Crystal record: Ba2CoAgN2 (Pmmm)

This crystal was modelled from Ca2CoCuN2 (Pmmm; itself a constructed crystal) by replacing Ca by Ba, then replacing Cu by Ag.

We optimised the atoms and lattice with plane-wave r2SCAN in VASP, keeping the symmetry. For comparison we relaxed it with PBEsol (VASP) and the machine-learned potential MACE-MPA-0.

Computing times, on virtual CPUs of a shared AMD EPYC server
Method | k-points | One run
r2SCAN (VASP) | 6×6×4 | not given
PBEsol (VASP) | 6×6×4 | not given
HSE06 (VASP) | 4×4×2 | not given
MACE-MPA-0 | n/a | under 1 s on 1 CPU
PBEsol+DMFT (w2dynamics) | 10×8×4 | 8.4 min on 8 CPUs
One run is the wall time to compute the 12-atom cell from scratch, at fixed geometry with those k-points, plus any analysis of its bands, orbitals and charges, which differs between methods. DMFT's k-points and times are for primitive cells, which can have fewer atoms, and one run covers its bands and all the iterations of its loop.

r2SCAN tends to overstate a metal's moments. The density of states is a broadened average over interpolated bands, and can be 20% or more from the value at the Fermi level itself. Bulk Ba2CoAgN2 was computed with one antiparallel order, which can lower its symmetry. At its relaxed geometry under PBEsol, the parallel order ends about 30 meV per magnetic atom higher, and no other order was tried. That test may not hold for r2SCAN, which finds much larger moments.

Property | Method and value
Formation energy (eV/atom) | r2SCAN gives −0.415, PBEsol gives −0.371, MACE-MPA-0 gives −0.263
Volume per atom (Å³) | r2SCAN gives 20.57, PBEsol gives 19.58, MACE-MPA-0 gives 20.90
Bulk modulus (GPa) | MACE-MPA-0 gives 55
Density of states within 0.4 eV of E_F (states/eV per atom) | r2SCAN gives 0.48, PBEsol gives 0.50

It has no band gap in r2SCAN, and the states at the Fermi level are mainly Co d. Local-orbital AM05 in the program SIESTA disagrees on the density of states within 0.4 eV of E_F, giving 0.65 states/eV per atom. Dynamical mean-field theory (PBEsol+DMFT in w2dynamics; U = 8.1 eV and J = 0.88 eV on Co d; a static U of 6 eV on N p) describes the paramagnet at 600 K. Such results depend on U and J, and some true Mott insulators stay metals. The paramagnet is a bad metal, in which d electrons of Co scatter too strongly to form quasiparticles, so it has no mass enhancement. It has unscreened d moments of up to 1.7 μB.

At 0 K, MACE-MPA-0 finds no imaginary vibration in a supercell of 48 atoms.

data_Ba2CoAgN2
_symmetry_space_group_name_H-M 'Pmmm'
_symmetry_Int_Tables_number 47
_cell_length_a 3.622
_cell_length_b 4.247
_cell_length_c 8.023
_cell_angle_alpha 90
_cell_angle_beta 90
_cell_angle_gamma 90
loop_
_atom_site_label
_atom_site_fract_x
_atom_site_fract_y
_atom_site_fract_z
N1 0.5 0 0
N2 0 0.5 0.5
Ba1 0 0 0.2541
Co1 0.5 0.5 0.5
Ag1 0.5 0.5 0